Relaxed point defects in SiO2 (C2/c)

Each is one defect in a periodic cell, named by the atoms that it adds and removes. Nearby atoms may have rearranged, and its site needn't be the most stable one. Unless it was free, the lattice is the bulk crystal's, which may come from another functional.

One interstitial S atom (O48SSi24, charge +1, atomic moments summing to 0.7 μB), loosely relaxed in r2SCAN:
73
Lattice="0 -9.7343 0 5.4785 -4.8672 -6.7682 8.3071 0 6.8049" pbc="T T T"
O 5.143 -4.468 -5.537
O 5.365 -8.585 -5.446
S 5.41 -12.712 -5.105
Si 4.105 -9.483 -4.999
O 7.972 -14.175 -4.706
O 7.861 -9.271 -4.721
Si 8.246 -6.031 -4.445
O 4.314 -6.127 -3.826
O 4.584 -10.369 -3.729
O 7.837 -11.337 -3.07
O 7.803 -6.458 -2.954
Si 4.172 -10.898 -2.253
O 9.529 -13.165 -2.168
O 9.435 -8.419 -2.2
Si 4.05 -6.21 -2.229
O 4.583 -2.725 -2.176
O 2.576 -10.766 -2.054
O 2.487 -5.916 -2.029
Si 8.259 -12.254 -1.784
O 4.424 -7.707 -1.807
Si 8.241 -7.433 -1.732
O 11.936 -7.703 -1.461
O 4.989 -5.184 -1.412
O 7.011 -3.481 -1.438
O 6.964 -8.301 -1.244
O 11.87 -12.514 -1.057
O 5.008 -10.104 -1.108
Si 12.263 -6.188 -1.076
Si 5.434 -3.657 -1.15
Si 12.255 -10.945 -0.912
Si 5.417 -8.555 -0.855
O 8.656 -11.319 -0.525
O 1.794 -8.84 -0.499
O 8.806 -6.526 -0.52
O 1.739 -3.938 -0.505
O 11.684 -6.045 0.442
O 5.093 -3.236 0.364
O 11.939 -10.465 0.602
O 5.101 -8.162 0.687
Si 8.378 -10.956 1.024
Si 1.957 -8.27 0.966
O 2.533 -6.786 1.026
Si 8.393 -6.087 0.971
Si 1.464 -3.522 1.025
O 6.816 -6.271 1.14
O 8.726 -4.529 1.211
O 1.884 -1.979 1.236
O 6.812 -11.166 1.331
O 8.794 -9.417 1.283
Si 5.55 -2.378 1.651
Si 5.651 -7.126 1.816
Si 12.063 -5.264 1.769
O 9.268 -11.867 2.043
O 9.172 -6.947 2.108
O 4.338 -1.425 2.121
O 11.156 -8.586 2.225
O 11.081 -4.083 2.207
O 4.562 -6.036 2.321
Si 2.967 -5.877 2.319
Si 9.507 -3.693 2.35
Si 9.553 -8.495 2.379
O 5.932 -3.424 2.821
O 6.176 -7.982 3.078
O 9.07 -4.09 3.85
O 9.142 -8.948 3.875
Si 5.546 -3.762 4.347
Si 5.65 -8.484 4.522
O 5.927 -5.278 4.743
O 6.007 -0.308 4.71
Si 9.611 -9.852 5.129
Si 9.565 -4.945 5.135
O 8.364 -5.895 5.637
O 8.376 -1.032 5.624

One interstitial S atom (O48SSi24, charge +3, atomic moments summing to 0.8 μB), loosely relaxed in r2SCAN:
73
Lattice="0 -9.7343 0 5.4785 -4.8672 -6.7682 8.3071 0 6.8049" pbc="T T T"
O 5.363 -8.675 -5.462
O 5.374 -13.16 -5.152
Si 4.175 -9.678 -5.085
O 7.849 -9.287 -4.66
O 7.689 -14.21 -4.57
Si 8.298 -10.821 -4.413
Si 8.082 -6.031 -4.449
Si 4.34 -3.828 -4.017
O 4.598 -10.699 -3.912
O 4.556 -5.35 -3.556
O 7.635 -6.595 -3.002
O 7.889 -11.277 -2.912
Si 4.166 -10.949 -2.385
O 4.544 -2.924 -2.407
O 9.536 -8.341 -2.165
Si 4.167 -6.12 -2.162
O 9.422 -13.284 -2.099
O 2.601 -10.707 -2.094
O 4.696 -7.635 -2.089
O 2.562 -6.071 -2.03
Si 8.214 -7.481 -1.806
Si 8.231 -12.28 -1.695
Si 1.359 -9.78 -1.599
O 5.054 -10.134 -1.326
O 6.929 -3.461 -1.344
O 11.798 -12.517 -1.189
O 7.088 -8.471 -1.232
Si 12.263 -10.983 -1.039
Si 5.492 -8.584 -1.026
O 4.912 -5.2 -1.034
Si 5.377 -3.667 -1.047
O 8.643 -6.405 -0.621
O 1.792 -4.079 -0.482
O 8.668 -11.432 -0.386
O 1.681 -8.859 -0.344
O 4.869 -2.915 0.258
O 11.854 -10.406 0.428
S 10.785 -7.414 0.352
O 11.669 -6.148 0.357
O 5.134 -8.097 0.47
Si 8.385 -5.992 0.904
Si 1.481 -3.594 1.027
Si 8.247 -10.97 1.091
Si 1.466 -8.35 1.169
O 1.847 -2.026 1.17
O 6.65 -10.961 1.256
O 2.037 -6.857 1.266
O 8.988 -4.571 1.266
O 8.814 -9.456 1.359
O 6.943 -6.335 1.42
Si 5.4 -2.18 1.609
Si 5.57 -7.178 1.728
O 9.632 -7.073 1.667
O 4.415 -6.126 2.123
O 4.208 -1.297 2.199
O 8.912 -11.884 2.255
O 11.25 -8.829 2.398
O 11.161 -3.458 2.373
Si 9.652 -8.675 2.465
Si 9.55 -3.609 2.464
O 5.878 -3.325 2.669
O 5.963 -8.115 2.971
O 9.148 -4.247 3.878
O 9.16 -8.819 3.965
Si 5.586 -3.773 4.179
Si 5.531 -8.516 4.462
O 6.031 -5.268 4.554
O 5.989 -0.33 4.648
Si 9.628 -5.106 5.171
O 6.53 -2.843 5.196
Si 6.889 -1.295 5.505
O 8.389 -6.028 5.615
O 8.435 -1.03 5.587
